Relaxed structures from a DFT study of the aqueous cleavage of the Al-O bond of Al(OH)2(H2O)-OSi(OH)3 (a cluster model of a silicate of Al) by H2O2 (keeping its O-O bond); 3 further explicit waters

They can include metastable forms and fragments. Learned potentials proposed many of the starting structures.

The reactants' complex (1 Al, 15 H, 12 O and 1 Si atoms, singlet), relaxed in B3LYP-D4 in a continuum of water:
29
pbc="F F F"
O 2.679 0.27 -0.596
Si 1.418 1.061 -1.265
O 0.964 2.365 -0.339
O 2.03 1.587 -2.696
O 0.101 0.168 -1.422
Al -1.13 -0.707 -0.565
O -1.2 -2.344 -1.173
O -2.616 0.219 -0.553
O -0.554 -0.809 1.188
O -2.269 2.57 0.567
O -1.575 3.319 -0.45
O 1.897 -1.755 1.066
O -0.695 1.427 2.497
O 1.161 -3.605 -0.719
H 2.476 -0.449 0.052
H 1.629 3.037 -0.126
H 1.495 2.204 -3.218
H -2.473 1.691 0.112
H -3.44 -0.21 -0.283
H 0.373 -1.182 1.296
H -0.612 0.038 1.749
H -1.95 -2.901 -0.923
H -0.641 2.988 -0.38
H 2.415 -2.087 1.815
H 1.721 -2.533 0.464
H -1.215 1.386 3.315
H -1.238 1.963 1.867
H 0.265 -3.215 -0.908
H 0.986 -4.493 -0.371

The products' complex (1 Al, 15 H, 12 O and 1 Si atoms, singlet), relaxed in B3LYP-D4 in a continuum of water:
29
pbc="F F F"
O -2.255 1.479 -0.758
Si -0.87 1.415 -1.597
O -1.26 2.089 -3.038
O 0.384 2.24 -0.955
O -0.429 -0.175 -1.732
Al 1.167 -0.416 1.688
O 0.001 0.475 2.632
O 2.199 -1.422 2.648
O 0.148 -1.433 0.544
O 3.01 0.015 -0.12
O 1.977 0.753 0.597
O -2.47 0.456 1.709
O -2.126 -2.237 1.476
O 2.066 -0.479 -2.678
H -2.323 1.103 0.161
H -0.54 2.339 -3.636
H 1.021 1.724 -0.387
H 0.277 0.983 3.407
H -2.692 -2.65 0.806
H -0.715 -1.839 0.902
H -0.091 -1.008 -0.332
H 2.622 -0.112 -1.021
H 2.916 -1.906 2.217
H -1.573 0.544 2.146
H -3.103 0.914 2.283
H -2.469 -1.316 1.585
H 2.336 -1.351 -3.009
H 0.441 -0.338 -2.182
H 2.352 0.154 -3.356

An intermediate (1 Al, 15 H, 12 O and 1 Si atoms, singlet), relaxed in B3LYP-D4 in a continuum of water:
29
pbc="F F F"
O -1.554 0.956 2.232
Si -1.668 0.269 0.726
O -1.964 -1.335 0.826
O -2.988 0.868 -0.07
O -0.308 0.618 -0.021
Al 1.223 0.145 -0.726
O 1.705 -1.556 -0.597
O 2.074 1.265 -1.798
O 2.208 0.648 0.877
O 0.887 0.018 -3.696
O 0.144 -0.312 -2.505
O 0.918 -0.046 3.084
O 0.384 -2.471 1.611
O -2.105 0.996 -2.752
H -2.284 0.816 2.855
H -1.173 -1.868 1.111
H -3.273 1.771 0.139
H 1.451 -2.123 -1.337
H 2.947 1.596 -1.554
H 1.786 0.399 1.753
H 3.143 0.394 0.929
H 1.554 0.642 -3.286
H -0.723 0.205 -2.611
H 1.276 0.204 3.95
H 0.047 0.403 3.003
H 0.914 -2.213 0.81
H 0.641 -1.808 2.282
H -2.717 0.552 -3.36
H -2.545 0.969 -1.874

An intermediate (1 Al, 15 H, 12 O and 1 Si atoms, singlet), relaxed in B3LYP-D4 in a continuum of water:
29
pbc="F F F"
O 1.64 1.775 1.785
Si 0.526 1.852 0.56
O 1.248 1.622 -0.903
O -0.065 3.377 0.412
O -0.569 0.744 0.88
Al -1.314 -0.815 0.537
O -0.291 -1.617 2.02
O -2.88 -1.251 1.204
O -2.252 -0.144 -1.076
O -0.375 -1.977 -0.536
O -0.849 -2.274 -1.877
O 2.072 -0.961 -0.855
O -0.961 1.552 -2.596
O 2.261 -0.974 1.928
H -0.084 1.61 -2.15
H 1.645 0.718 -1.013
H -0.57 3.749 1.15
H 0.699 -1.414 2.029
H -2.883 -1.649 2.084
H -3.196 0.064 -1.006
H 1.182 -1.415 -0.813
H 2.193 -0.002 2.049
H -1.567 -1.619 -2.002
H 2.583 -1.407 -1.546
H 2.377 2.405 1.771
H -1.812 0.546 -1.671
H -0.785 1.154 -3.463
H 2.408 -1.072 0.96
H -0.38 -2.576 2.139

An intermediate (1 Al, 15 H, 12 O and 1 Si atoms, singlet), relaxed in B3LYP-D4 in a continuum of water:
29
pbc="F F F"
O 0.765 2.528 -1.806
Si 1.768 1.486 -1.069
O 2.915 2.356 -0.294
O 2.518 0.428 -2.039
O 0.885 0.557 0.008
Al 0.323 -1.341 0.063
O 0.547 -1.438 1.819
O -0.508 -3.135 0.081
O 1.634 -1.779 -1.043
O -2.336 -1.6 -0.85
O -1.257 -0.667 -0.592
O -1.706 1.56 -2.013
O -0.534 1.897 1.673
O -1.653 -0.26 2.881
H -0.181 2.228 -1.938
H 2.666 3.209 0.093
H 2.285 -0.525 -1.807
H 1.171 -0.795 2.181
H -0.048 -3.882 -0.335
H 1.634 -2.645 -1.469
H 0.341 1.101 0.693
H -1.385 -3.037 -0.359
H -2.41 -1.575 -1.821
H -1.592 0.743 -1.456
H -2.348 2.107 -1.536
H 0.01 2.387 2.309
H -0.999 1.198 2.206
H -1.626 -0.3 3.849
H -0.879 -0.803 2.571

An intermediate (1 Al, 15 H, 12 O and 1 Si atoms, singlet), relaxed in B3LYP-D4 in a continuum of water:
29
pbc="F F F"
O 2.083 -0.934 -2.171
Si 2.257 -0.956 -0.559
O 2.051 -2.403 0.143
O 3.751 -0.346 -0.319
O 1.096 0.039 0.136
Al -0.586 -0.314 0.996
O -0.091 -1.926 1.51
O -1.555 -0.129 -0.477
O -0.543 1.049 2.117
O -2.384 -0.128 3.445
O -2.503 -0.701 2.128
O -1.25 2.344 -1.585
O 1.209 2.483 -0.526
O -0.501 -1.024 -2.81
H 1.14 -1.003 -2.498
H 1.234 -2.433 0.731
H 4.141 -0.4 0.566
H -0.755 -2.546 1.838
H -2.498 -0.342 -0.463
H 0.32 1.397 2.379
H 1.182 1.042 -0.126
H -1.636 0.516 3.254
H -0.928 -0.732 -1.961
H -1.888 2.948 -1.177
H -1.434 1.456 -1.181
H 1.87 2.651 -1.216
H 0.321 2.564 -0.973
H -3.284 -0.248 1.756
H -0.818 -1.927 -2.959
